Relaxed crystal structures

Cs2Si2Te5 (C2/c), relaxed in r2SCAN+rVV10:
{"group": "C2/c", "cell": {"a": 17.289, "b": 17.413, "c": 10.335, "beta": 108.17}, "sites": [["Cs", "8f", 0.1331, 0.0717, 0.132], ["Cs", "8f", 0.1531, 0.3629, 0.3928], ["Si", "8f", 0.0644, 0.2049, 0.621], ["Si", "8f", 0.1078, 0.3712, 0.9036], ["Te", "4e", 0, 0.5423, 0.25], ["Te", "4e", 0, 0.8861, 0.25], ["Te", "8f", 0.0454, 0.2846, 0.0411], ["Te", "8f", 0.1151, 0.128, 0.4689], ["Te", "8f", 0.1779, 0.284, 0.7769], ["Te", "8f", 0.2121, 0.4442, 0.0696]]}

Cs2Sn2S5 (C2/c), relaxed in r2SCAN+rVV10:
{"group": "C2/c", "cell": {"a": 16.099, "b": 16.38, "c": 9.671, "beta": 108.33}, "sites": [["Cs", "8f", 0.1335, 0.0681, 0.1328], ["Cs", "8f", 0.1538, 0.3666, 0.3831], ["Sn", "8f", 0.0719, 0.1998, 0.6225], ["Sn", "8f", 0.1124, 0.3731, 0.9142], ["S", "4e", 0, 0.5412, 0.25], ["S", "4e", 0, 0.8902, 0.25], ["S", "8f", 0.0437, 0.2817, 0.0434], ["S", "8f", 0.1212, 0.1238, 0.4643], ["S", "8f", 0.1833, 0.2877, 0.7759], ["S", "8f", 0.2176, 0.4503, 0.0789]]}

Rb2Sn2S5 (Cmcm), relaxed in r2SCAN+rVV10:
{"group": "Cmcm", "cell": {"a": 14.273, "b": 14.219, "c": 11.696}, "sites": [["Rb", "8e", 0.3496, 0, 0], ["Rb", "8g", 0.3285, 0.7535, 0.25], ["Sn", "8g", 0.1352, 0.9593, 0.25], ["Sn", "8f", 0, 0.7612, 0.4182], ["S", "4c", 0, 0.0617, 0.25], ["S", "4c", 0, 0.661, 0.25], ["S", "16h", 0.1404, 0.8586, 0.419], ["S", "8g", 0.2718, 0.0461, 0.25], ["S", "8f", 0, 0.6664, 0.5794]]}

Cs2Sn2S5 (P-43m), relaxed in r2SCAN+rVV10:
{"group": "P-43m", "cell": {"a": 8.912}, "sites": [["Cs", "4e", 0.7043, 0.7043, 0.7043], ["Sn", "4e", 0.1576, 0.1576, 0.1576], ["S", "4e", 0.3073, 0.3073, 0.3073], ["S", "6f", 0.3152, 0, 0]]}

Cs2Si2Se5 (C2/c), relaxed in r2SCAN+rVV10:
{"group": "C2/c", "cell": {"a": 10.396, "b": 9.234, "c": 12.364, "beta": 88.2}, "sites": [["Cs", "8f", 0.1255, 0.5296, 0.1202], ["Si", "8f", 0.0739, -0.0035, 0.1082], ["Se", "4e", 0, 0.1418, 0.25], ["Se", "8f", 0.2518, 0.884, 0.1435], ["Se", "8f", 0.0834, 0.1557, 0.9615]]}

Rb2Ge2Se5 (Cmcm), relaxed in r2SCAN+rVV10:
{"group": "Cmcm", "cell": {"a": 14.482, "b": 14.149, "c": 12.089}, "sites": [["Rb", "8e", 0.341, 0, 0], ["Rb", "8g", 0.3289, 0.7529, 0.25], ["Ge", "8g", 0.1294, 0.9458, 0.25], ["Ge", "8f", 0, 0.7542, 0.4086], ["Se", "4c", 0, 0.0481, 0.25], ["Se", "4c", 0, 0.6521, 0.25], ["Se", "16h", 0.1351, 0.8499, 0.4126], ["Se", "8g", 0.2619, 0.0317, 0.25], ["Se", "8f", 0, 0.6669, 0.5673]]}
